Relaxed surfaces of InO2H (Pmn21)

Miller indices refer to the conventional cell with roughly a = 3.3 Å, b = 4.6 Å, c = 5.3 Å. A slab's termination, or an adsorbate's site, needn't be the most stable one. Unless it was free, the lattice is the bulk crystal's, which may come from another functional.

A (001) slab (6 H, 6 In and 12 O atoms), relaxed in r2SCAN with the first 8 atoms held:
24
Lattice="3.2935 0 0 0 4.6047 0 0 0 29.0371" pbc="T T F"
O 0 2.202 12.464
In 1.647 3.343 13.198
H 0 0.891 13.317
O 0 0.073 13.926
O 1.647 2.403 15.111
In 0 1.261 15.845
H 1.647 3.714 15.964
O 1.647 4.532 16.573
O 0 2.564 7.129
H 0 1.643 7.48
In 1.647 3.549 8.108
O 0 0.226 8.604
O 1.647 2.463 9.913
In 0 1.255 10.497
H 1.647 3.718 10.746
O 1.647 4.56 11.338
O 0 2.197 17.815
H 0 0.964 18.525
In 1.647 3.381 18.48
O 0 0.113 19.154
O 1.647 2.531 20.492
In 0 1.254 20.98
H 1.647 3.927 21.543
O 1.647 0.238 21.92

A (010) slab (6 H, 6 In and 12 O atoms), relaxed in r2SCAN:
24
Lattice="3.2935 0 0 0 5.294 0 0 0 29.9361" pbc="T T F"
H 1.647 0.243 7.176
O 1.647 4.97 7.951
In 0 5.161 9.387
O 0 3.274 10.225
O 1.647 0.651 10.47
In 1.647 2.579 11.365
H 1.647 5.099 11.806
O 1.647 4.478 12.605
O 0 1.835 12.713
H 0 2.446 13.523
In 0 5.221 13.937
O 0 3.304 14.865
O 1.647 0.657 15.071
In 1.647 2.574 15.999
H 1.647 5.093 16.413
O 1.647 4.482 17.223
O 0 1.831 17.331
H 0 2.452 18.13
In 0 5.226 18.571
O 0 3.298 19.466
O 1.647 0.627 19.711
In 1.647 2.514 20.549
O 0 2.323 21.985
H 0 2.89 22.76

A (110) slab (8 H, 8 In and 16 O atoms), relaxed in r2SCAN:
32
Lattice="5.294 0 0 0 5.6613 0 0 0 23.6308" pbc="T T F"
O 4.457 2.804 7.222
O 3.491 5.653 7.18
H 2.837 4.96 7.443
H 5.113 2.116 7.503
In 2.668 1.806 7.937
In 5.265 4.64 7.962
O 1.879 3.749 8.328
O 0.79 0.919 8.361
O 4.559 4.687 9.937
O 3.413 1.88 9.966
In 2.634 3.931 10.39
In 0.088 0.933 10.484
H 2.825 1.191 10.473
H 0.12 3.618 10.662
O 1.968 0.142 11.115
O 0.757 2.954 11.1
O 4.615 0.902 12.516
O 3.404 3.752 12.531
H 2.767 3.088 12.969
In 2.735 0.112 13.147
In 5.281 2.775 13.241
H 0.178 5.515 13.158
O 1.912 2.019 13.694
O 0.766 4.826 13.664
O 3.437 0.126 15.27
O 4.526 2.957 15.303
In 2.618 2.066 15.669
In 0.021 4.9 15.694
H 2.466 4.589 16.128
H 0.19 1.746 16.188
O 1.81 3.902 16.408
O 0.844 1.053 16.45

A (120) slab (12 H, 12 In and 24 O atoms), relaxed in r2SCAN:
48
Lattice="5.294 0 0 0 8.0369 0 0 0 26.1789" pbc="T T F"
H 4.918 6.912 7.223
O 0.348 6.518 7.724
O 4.569 2.701 7.908
In 0.04 4.513 8.273
O 1.987 4.06 8.805
O 3.464 0.133 8.853
H 0.211 1.898 8.906
In 2.827 2.133 8.889
H 2.804 7.648 9.379
O 0.814 1.436 9.595
In 5.289 7.39 9.798
O 4.575 5.374 10.024
O 1.898 6.833 10.595
In 2.639 4.85 10.681
O 3.451 2.756 10.884
H 0.126 4.646 11.056
H 2.828 2.262 11.544
O 4.595 0.056 11.706
O 0.765 4.138 11.676
In 0.058 2.033 11.754
O 1.962 1.515 12.511
In 2.67 7.542 12.46
O 3.39 5.442 12.715
H 0.137 7.28 12.787
H 2.784 4.989 13.392
O 0.743 6.827 13.463
O 4.609 2.717 13.668
In 0.023 4.727 13.719
In 2.705 2.199 14.425
O 3.412 0.094 14.503
O 1.948 4.176 14.473
H 0.181 1.97 14.635
H 2.773 7.623 15.123
O 0.804 1.475 15.295
In 5.286 7.419 15.498
O 4.545 5.436 15.584
O 1.928 6.895 16.155
In 2.642 4.879 16.381
O 3.461 2.796 16.584
H 0.157 4.62 16.8
In 0.18 2.099 17.29
H 2.858 2.334 17.272
O 0.817 4.099 17.326
O 4.634 0.172 17.374
In 2.687 7.755 17.906
O 1.922 1.531 18.27
O 2.995 5.751 18.455
H 2.271 5.357 18.956
